Relaxed structures: P42/mnm MgSb2O6(001) on P-421m BaSe3(001)

5 cells of MgSb2O6(001) on 2 of BaSe3(001), with [2-10] along [110]; the film is strained by −0.6% and −0.6% in the plane and +0.5% along its normal. The learned potential PET-MAD placed the film on the substrate, for up to three pairs of terminations. DFT then relaxed up to 6 Å on each side of the interface, with the rest of the substrate held and the rest of the film rigid, and the same atoms of each slab alone.

The strained slab of P42/mnm MgSb2O6(001) alone (20 Mg, 120 O and 40 Sb atoms), relaxed in r2SCAN+rVV10:
180
Lattice="7.3075 7.3075 0 -7.3075 7.3075 0 0 0 30.72" pbc="T T F"
O 0.925 1.73 6.531
O -0.246 4.796 6.531
O 2.386 6.114 6.531
O -4.63 6.257 6.531
O -1.998 7.576 6.532
O 5.6 7.719 6.531
O 1.216 9.181 6.531
O 3.848 10.499 6.531
O -3.169 10.642 6.532
O -0.537 11.961 6.531
Sb 2.531 2.532 6.978
Sb -1.853 3.994 6.977
Sb 3.993 6.917 6.977
Sb -0.391 8.378 6.978
Sb 1.07 12.763 6.977
Mg -0.391 1.071 8.171
Mg 1.07 5.455 8.171
Mg -3.314 6.917 8.171
Mg 2.532 9.84 8.171
Mg -1.853 11.302 8.171
O -1.281 2.845 8.452
O 1.96 3.681 8.452
O -2.425 5.142 8.452
O 4.565 5.768 8.452
O 0.181 7.229 8.453
O 3.421 8.066 8.452
O -4.203 8.691 8.453
O -0.963 9.527 8.452
O 1.642 11.614 8.453
O 0.498 13.912 8.452
O 0.765 1.654 9.965
Sb 2.532 2.533 9.998
Sb -1.852 3.994 9.999
O -0.085 4.873 9.965
O 2.227 6.039 9.965
O -4.47 6.334 9.965
Sb 3.994 6.917 9.998
O -2.157 7.5 9.965
O 5.761 7.796 9.965
Sb -0.391 8.379 9.998
O 1.376 9.258 9.965
O 3.689 10.423 9.965
O -3.009 10.719 9.965
O -0.696 11.884 9.965
Sb 1.071 12.763 9.999
Sb -0.391 1.072 11.467
O -1.277 2.831 11.465
O 1.957 3.696 11.464
O -2.427 5.158 11.464
Sb 1.071 5.456 11.467
O 4.569 5.754 11.465
Sb -3.314 6.918 11.467
O 0.184 7.215 11.465
O 3.419 8.081 11.465
O -4.2 8.677 11.465
O -0.966 9.543 11.464
Sb 2.533 9.841 11.467
Sb -1.852 11.302 11.467
O 1.646 11.6 11.465
O 0.496 13.927 11.465
O 0.722 1.64 13.035
Mg 2.532 2.533 13.034
Mg -1.853 3.995 13.034
O -0.041 4.888 13.034
O 2.183 6.025 13.035
O -4.426 6.349 13.034
Mg 3.993 6.918 13.034
O -2.201 7.486 13.035
O 5.805 7.811 13.034
Mg -0.391 8.379 13.034
O 1.42 9.272 13.034
O 3.645 10.409 13.035
O -2.964 10.734 13.034
O -0.74 11.871 13.035
Mg 1.07 12.764 13.034
Sb -0.39 1.071 14.59
O -1.274 2.84 14.628
O 1.96 3.689 14.629
O -2.424 5.151 14.629
Sb 1.071 5.455 14.59
O 4.572 5.762 14.628
Sb -3.313 6.917 14.59
O 0.187 7.224 14.628
O 3.422 8.074 14.629
O -4.197 8.685 14.628
O -0.963 9.535 14.629
Sb 2.533 9.84 14.59
Sb -1.852 11.301 14.59
O 1.649 11.609 14.628
O 0.499 13.92 14.629
O 0.764 1.649 16.092
Sb -1.851 3.993 16.131
O -0.082 4.877 16.093
O 2.226 6.033 16.092
O -4.466 6.338 16.093
Sb 3.995 6.916 16.131
O -2.159 7.495 16.092
O 5.764 7.8 16.093
Sb -0.389 8.377 16.131
O 1.38 9.261 16.093
Sb -4.774 9.839 16.131
O 3.687 10.418 16.092
O -3.005 10.723 16.093
O -0.697 11.88 16.092
Sb 1.072 12.762 16.131
Mg -0.389 1.071 17.686
O -1.288 2.879 17.686
O 1.966 3.645 17.686
O -2.418 5.106 17.686
Mg 1.072 5.455 17.686
O 4.558 5.802 17.686
Mg -3.312 6.917 17.686
O 0.174 7.263 17.686
O 3.428 8.029 17.686
O -4.211 8.725 17.686
O -0.957 9.491 17.686
Mg 2.534 9.84 17.686
Mg -1.851 11.301 17.686
O 1.635 11.648 17.686
O 0.505 13.875 17.686
O 0.767 1.647 19.255
Sb 2.532 2.532 19.257
Sb -1.852 3.993 19.257
O -0.088 4.877 19.255
O 2.229 6.032 19.255
O -4.473 6.339 19.255
Sb 3.994 6.916 19.257
O -2.156 7.493 19.255
O 5.758 7.8 19.255
Sb -0.391 8.378 19.257
O 1.373 9.262 19.255
O 3.69 10.416 19.255
O -3.011 10.723 19.255
O -0.694 11.878 19.255
Sb 1.071 12.762 19.257
Sb -0.392 1.07 20.73
Sb 1.07 5.455 20.73
Sb -3.314 6.916 20.73
Sb 2.531 9.839 20.73
Sb -1.853 11.301 20.73
O -1.274 2.839 20.765
O 1.955 3.687 20.765
O -2.43 5.148 20.765
O 4.573 5.762 20.765
O 0.188 7.223 20.765
O 3.416 8.071 20.765
O -4.197 8.685 20.765
O -0.968 9.533 20.765
O 1.65 11.608 20.765
O 0.493 13.917 20.765
O 0.76 1.645 22.27
O -0.082 4.88 22.271
O 2.222 6.03 22.27
O -4.467 6.342 22.271
O -2.163 7.491 22.27
O 5.764 7.803 22.271
O 1.379 9.265 22.271
O 3.683 10.414 22.27
O -3.005 10.726 22.271
O -0.701 11.876 22.27
Mg 2.53 2.534 22.568
Mg -1.854 3.995 22.568
Mg 3.992 6.918 22.568
Mg -0.393 8.38 22.568
Mg 1.069 12.764 22.568
Sb -0.392 1.07 23.75
Sb 1.069 5.455 23.75
Sb -3.315 6.916 23.75
Sb 2.531 9.839 23.75
Sb -1.853 11.301 23.75
O -1.203 2.685 24.19
O 1.877 3.839 24.19
O -2.507 5.301 24.19
O 4.644 5.608 24.19
O 0.259 7.07 24.19
O 3.339 8.224 24.19
O -4.126 8.531 24.19
O -1.046 9.685 24.19
O 1.72 11.454 24.19
O 0.416 14.07 24.19
